Relaxed surfaces of BaSc3Te6 (C2/m)

Miller indices refer to the conventional cell with roughly a = 7.1 Å, b = 12.4 Å, c = 8.9 Å, beta = 105.6°. A slab's termination, or an adsorbate's site, needn't be the most stable one. Unless it was free, the lattice is the bulk crystal's, which may come from another functional.

A (001) slab (4 Ba, 12 Sc and 24 Te atoms), relaxed in r2SCAN:
40
Lattice="7.0995 0 0 -0.002 12.2979 0 0 0 32.6471" pbc="T T F"
Ba 4.741 4.121 8.399
Te 3.507 1.989 10.427
Te 0.112 4.136 10.409
Te 3.509 6.282 10.408
Te 7.063 8.268 10.367
Te 3.475 10.282 10.376
Te 7.061 12.296 10.352
Sc 5.944 2.014 12.111
Sc 5.921 6.245 12.11
Sc 2.298 8.296 12.126
Sc 5.854 10.296 12.081
Sc 2.272 12.253 12.128
Sc 2.434 4.148 12.166
Te 4.646 0.04 13.822
Te 1.212 2.117 13.82
Te 4.816 4.105 13.806
Te 1.154 6.178 13.819
Te 4.702 8.266 13.823
Te 1.102 10.246 13.877
Ba 7.028 0.086 16.327
Ba 3.564 6.161 16.32
Te 2.338 0.07 18.828
Te 5.775 2.143 18.841
Te 2.28 4.13 18.828
Te 5.945 6.208 18.825
Te 2.388 8.299 18.77
Te 5.887 10.279 18.824
Sc 4.67 0.003 20.537
Sc 1.058 2.099 20.481
Sc 4.647 4.234 20.536
Sc 1.218 6.292 20.519
Sc 1.192 10.249 20.521
Sc 4.735 8.249 20.566
Te 3.38 2.111 22.238
Te 7.085 4.259 22.22
Te 7.081 12.263 22.239
Te 3.528 6.249 22.295
Te 0.015 8.263 22.271
Te 3.527 10.277 22.28
Ba 5.851 2.127 24.248

A (001) slab (2 Ba, 6 Sc and 12 Te atoms), relaxed in r2SCAN with the first 7 atoms held:
20
Lattice="7.1005 0 0 3.5503 6.1481 0 0 0 30.1623" pbc="T T F"
Ba 7.044 0 13.839
Te 4.619 0 16.324
Te 8.227 2.083 16.34
Te 4.676 4.065 16.34
Sc 2.291 0 18.05
Sc 5.841 2.022 18.05
Sc 9.391 4.126 18.05
Te 7.044 0 7.936
Te 3.495 2.05 7.955
Te 7.045 4.098 7.955
Sc 4.698 0 9.664
Sc 8.218 2.03 9.663
Sc 4.667 4.118 9.663
Te 2.364 0 11.413
Te 5.835 2.097 11.411
Te 9.385 4.051 11.411
Te 0.015 0 19.825
Te 3.429 2.129 19.807
Te 6.979 4.019 19.807
Ba 4.644 0 21.759

A (131) slab (4 Ba, 12 Sc and 24 Te atoms), relaxed in r2SCAN:
40
Lattice="10.4913 0 0 4.7658 11.3369 0 0 0 25.5232" pbc="T T F"
Te 10.753 8.789 7.643
Te 7.627 1.194 7.709
Te 9.226 5.001 7.687
Ba 10.928 2.047 8.245
Te 3.955 2.772 8.301
Te 5.543 6.504 8.327
Sc 8.234 7.598 8.35
Te 7.104 10.33 8.261
Sc 5.088 0.061 8.359
Sc 6.7 3.837 8.371
Ba 11.81 8.318 10.883
Te 6.882 3.734 11.193
Sc 5.706 6.443 11.224
Te 8.431 7.521 11.189
Sc 7.32 10.248 11.183
Te 10.053 11.33 11.198
Sc 4.139 2.672 11.252
Te 4.629 9.182 11.335
Te 1.406 1.6 11.443
Te 2.995 5.328 11.358
Te 7.49 10.156 14.08
Te 4.268 2.574 14.188
Te 5.901 6.428 14.166
Te 9.335 0.427 14.326
Sc 1.577 1.508 14.34
Te 10.957 4.235 14.334
Sc 3.191 5.313 14.299
Te 12.506 8.022 14.33
Sc 4.757 9.085 14.271
Ba 7.578 3.439 14.64
Sc 9.534 0.358 17.164
Sc 11.154 4.158 17.173
Te 3.354 5.253 17.197
Sc 12.688 7.919 17.152
Te 4.942 8.985 17.222
Te 1.793 1.426 17.262
Ba 8.46 9.709 17.278
Te 10.162 6.756 17.836
Te 11.761 10.563 17.814
Te 8.635 2.967 17.88

A (021) slab (6 Ba, 18 Sc and 36 Te atoms), relaxed in r2SCAN:
60
Lattice="10.4913 0 0 1.5505 14.1161 0 0 0 30.6981" pbc="T T F"
Te 10.696 11.731 7.801
Te 2.318 0.867 8.558
Te 9.183 2.72 8.633
Te 2.108 7.875 8.65
Sc 10.127 0.114 8.688
Sc 1.34 3.34 9.636
Sc 1.97 10.692 9.829
Te 4.041 4.351 10.056
Te 10.928 6.218 10.134
Te 4.72 11.353 10.089
Ba 7.38 4.997 10.415
Ba 8.184 12.148 10.358
Sc 3.093 6.858 11.274
Te 11.501 13.119 11.267
Sc 3.852 13.926 11.307
Te 5.035 0.682 11.787
Te 5.793 7.753 11.767
Te 1.169 2.411 12.252
Te 1.903 9.382 12.302
Sc 3.957 3.19 12.812
Sc 4.689 10.22 12.863
Te 6.667 4.019 13.542
Te 7.448 11.054 13.503
Te 2.822 5.634 13.868
Te 3.674 12.697 13.954
Sc 5.539 6.559 14.49
Sc 6.378 13.612 14.472
Te 8.25 7.386 15.145
Te 7.489 0.335 15.201
Ba 0.353 1.171 15.349
Ba 1.128 8.229 15.349
Te 3.707 2.006 15.497
Te 4.497 9.072 15.553
Sc 6.369 2.846 16.226
Sc 7.208 9.899 16.208
Te 9.073 3.761 16.745
Te 9.925 10.824 16.83
Te 5.299 5.404 17.195
Te 6.08 12.439 17.156
Sc 8.057 6.238 17.835
Sc 8.79 13.268 17.886
Te 10.844 7.076 18.396
Te 11.578 14.047 18.446
Te 6.161 1.66 18.911
Te 6.954 8.705 18.931
Sc 8.895 2.531 19.391
Te 1.246 3.339 19.431
Sc 9.654 9.6 19.425
Ba 4.563 4.31 20.34
Ba 5.366 11.461 20.283
Te 8.026 5.104 20.609
Te 1.818 10.239 20.564
Te 8.705 12.107 20.642
Sc 10.777 5.766 20.869
Sc 11.407 13.118 21.062
Sc 1.069 2.227 22.01
Te 10.639 8.583 22.048
Te 8.879 1.474 22.14
Te 3.564 13.738 22.065
Te 2.051 4.727 22.897
